Relaxed structures: P42/mnm MoO2(100) on P2/c InTaO4(010)

2 cells of MoO2(100) on 1 of InTaO4(010), with [010] along [100]; the film is strained by −1.2% and −5.0% in the plane and +2.9% along its normal. The learned potential PET-MAD placed the film on the substrate, for up to three pairs of terminations. DFT then relaxed up to 6 Å on each side of the interface, with the rest of the substrate held and the rest of the film rigid, and the same atoms of each slab alone.

The interface (8 In, 10 Mo, 52 O and 8 Ta atoms), relaxed in r2SCAN+rVV10:
78
Lattice="4.8373 0 0 0.1197 5.1607 0 0 0 50.4" pbc="T T F"
O 3.59 0.309 7.451
O 1.304 2.278 7.451
In 4.924 3.875 7.989
Ta 2.445 1.293 8.57
O 3.54 2.853 9.089
O 1.474 4.894 9.089
O 3.467 0.305 10.238
O 1.427 2.276 10.236
Ta 2.508 3.87 10.684
In 0.03 1.29 11.49
O 3.744 3.086 11.864
O 1.271 4.654 11.863
O 3.685 0.511 13.218
O 1.212 2.07 13.218
In 0.09 3.87 13.559
Ta 2.449 1.29 14.419
O 3.526 2.906 14.831
O 1.491 4.835 14.831
O 3.466 0.326 16.011
O 1.431 2.255 16.011
Ta 2.508 3.87 16.424
In 0.03 1.29 17.283
O 3.745 3.091 17.624
O 1.272 4.65 17.624
O 3.685 0.511 19
O 1.212 2.07 19
In 0.09 3.87 19.341
Ta 2.449 1.29 20.2
O 3.526 2.906 20.613
O 1.491 4.835 20.613
O 3.466 0.326 21.793
O 1.431 2.255 21.793
Ta 2.508 3.87 22.205
In 0.03 1.29 23.065
O 3.745 3.091 23.406
O 1.272 4.65 23.406
O 3.682 0.495 24.766
O 1.226 2.063 24.757
In 0.117 3.874 25.121
Ta 2.446 1.278 25.96
O 3.544 2.89 26.356
O 1.476 4.86 26.439
O 3.547 0.269 27.533
O 1.427 2.279 27.517
Ta 2.605 3.813 27.988
In 0.082 1.241 28.774
O 3.693 2.913 29.112
O 1.668 4.817 29.385
O 1.102 2.507 30.313
O 4.473 0.381 30.808
Mo 1.238 4.396 31.335
Mo 0.939 1.55 31.846
O 2.258 0.344 32.506
O 2.193 3.009 32.54
O 4.725 4.197 33.05
O 4.537 1.638 33.218
Mo 3.43 0.235 34.121
Mo 3.454 3.066 34.082
O 2.329 1.664 35.098
O 2.327 4.246 35.179
O 4.67 0.355 35.603
O 4.74 2.96 35.59
Mo 1.01 1.641 36.613
Mo 1.07 4.222 36.613
O 2.073 0.336 37.723
O 2.133 2.916 37.723
O 4.527 1.616 38.084
O 4.586 4.196 38.084
Mo 3.379 0.344 39.109
Mo 3.439 2.924 39.109
O 2.313 1.651 40.276
O 2.373 4.231 40.276
O 4.611 0.373 40.743
O 4.671 2.953 40.743
Mo 1.016 1.646 41.592
Mo 1.076 4.226 41.592
O 1.215 0.348 42.972
O 1.275 2.928 42.972

The strained slab of P42/mnm MoO2(100) alone (10 Mo and 20 O atoms), relaxed in r2SCAN+rVV10:
30
Lattice="4.8373 0 0 0.1197 5.1607 0 0 0 25.92" pbc="T T F"
O 0.769 0.341 6.694
O 0.819 2.882 6.694
Mo 1.197 4.181 8.033
Mo 1.107 1.601 8.086
O 2.414 0.288 8.724
O 2.472 2.871 8.735
O 4.667 1.588 9.443
O 4.826 4.168 9.413
Mo 3.489 0.223 10.481
Mo 3.562 2.993 10.485
O 2.39 1.623 11.427
O 2.377 4.205 11.481
O 4.738 0.319 11.924
O 4.804 2.918 11.927
Mo 1.077 1.603 12.972
Mo 1.137 4.184 12.972
O 2.14 0.297 14.082
O 2.2 2.878 14.082
O 4.593 1.578 14.442
O 4.653 4.158 14.442
Mo 3.446 0.306 15.468
Mo 3.506 2.886 15.468
O 2.38 1.613 16.635
O 2.439 4.193 16.635
O 4.678 0.335 17.102
O 4.738 2.915 17.102
Mo 1.083 1.607 17.951
Mo 1.143 4.188 17.951
O 1.282 0.31 19.331
O 1.342 2.89 19.331
